Relaxed surfaces of HoCu2Ge2 (I4/mmm)

Miller indices refer to the conventional cell with roughly a = 4.0 Å, c = 10.3 Å. A slab's termination, or an adsorbate's site, needn't be the most stable one. Unless it was free, the lattice is the bulk crystal's, which may come from another functional.

A (112) slab (6 Cu, 6 Ge and 3 Ho atoms), relaxed in RPBE:
15
Lattice="5.7745 0 0 0 5.9779 0 0 0 21.5953" pbc="T T F"
Ge 0 3.506 7.388
Cu 1.366 1.716 8.36
Cu 4.409 1.716 8.36
Ho 2.887 4.554 8.441
Ge 0 5.656 8.674
Ge 2.887 2.041 10.204
Cu 1.316 0.2 10.798
Cu 4.459 0.2 10.798
Ho 0 3.189 10.798
Ge 2.887 4.336 11.391
Ge 0 0.722 12.921
Ho 2.887 1.823 13.155
Cu 1.366 4.661 13.235
Cu 4.409 4.661 13.235
Ge 0 2.872 14.207

A (112) slab with H added as an adsorbate (6 Cu, 6 Ge, 1 H and 3 Ho atoms), relaxed in RPBE with the first 9 atoms held:
16
Lattice="5.7745 0 0 0 5.9779 0 0 0 21.5953" pbc="T T F"
Ge 0 3.506 6.138
Cu 1.366 1.716 7.11
Cu 4.409 1.716 7.11
Ho 2.887 4.554 7.191
Ge 0 5.656 7.424
Ge 2.887 2.041 8.954
Cu 1.316 0.2 9.548
Cu 4.459 0.2 9.548
Ho 0 3.189 9.548
Ge 2.887 4.3 10.084
Ge 0 0.761 11.615
Ho 2.887 1.773 11.954
Cu 1.532 4.799 12.094
Cu 4.243 4.799 12.094
Ge 0 2.975 12.797
H 2.887 5.591 12.862

A (112) slab with H added as an adsorbate (6 Cu, 6 Ge, 1 H and 3 Ho atoms), relaxed in RPBE with the first 9 atoms held:
16
Lattice="5.7745 0 0 0 5.9779 0 0 0 21.5953" pbc="T T F"
Ge 0 3.506 6.138
Cu 1.366 1.716 7.11
Cu 4.409 1.716 7.11
Ho 2.887 4.554 7.191
Ge 0 5.656 7.424
Ge 2.887 2.041 8.954
Cu 1.316 0.2 9.548
Cu 4.459 0.2 9.548
Ho 0 3.189 9.548
Ge 2.869 4.327 10.168
Ge 0.052 0.76 11.703
Ho 2.857 1.816 11.865
Cu 4.468 4.722 11.924
Cu 1.374 4.661 12.038
Ge 5.595 2.879 13.066
H 1.569 3.363 13.176

A (112) slab with H added as an adsorbate (6 Cu, 6 Ge, 1 H and 3 Ho atoms), relaxed in RPBE with the first 9 atoms held:
16
Lattice="5.7745 0 0 0 5.9779 0 0 0 21.5953" pbc="T T F"
Ge 0 3.506 6.138
Cu 1.366 1.716 7.11
Cu 4.409 1.716 7.11
Ho 2.887 4.554 7.191
Ge 0 5.656 7.424
Ge 2.887 2.041 8.954
Cu 1.316 0.2 9.548
Cu 4.459 0.2 9.548
Ho 0 3.189 9.548
Ge 2.886 4.322 10.089
Ge 0.005 0.608 11.747
Ho 2.892 1.709 11.851
Cu 1.534 4.701 12.046
Cu 4.256 4.695 12.035
Ge 0.012 2.929 12.749
H 5.743 2.632 14.284

A (112) slab with CO added as an adsorbate (1 C, 6 Cu, 6 Ge, 3 Ho and 1 O atoms), relaxed in RPBE with the first 9 atoms held:
17
Lattice="5.7745 0 0 0 5.9779 0 0 0 21.5953" pbc="T T F"
Ge 0 3.506 6.138
Cu 1.366 1.716 7.11
Cu 4.409 1.716 7.11
Ho 2.887 4.554 7.191
Ge 0 5.656 7.424
Ge 2.887 2.041 8.954
Cu 1.316 0.2 9.548
Cu 4.459 0.2 9.548
Ho 0 3.189 9.548
Ge 2.887 4.328 10.135
Ge 0 0.744 11.656
Ho 2.887 1.823 11.965
Cu 1.353 4.678 11.962
Cu 4.422 4.678 11.962
Ge 0 2.881 12.96
C 2.883 0.998 14.32
O 2.881 0.627 15.406
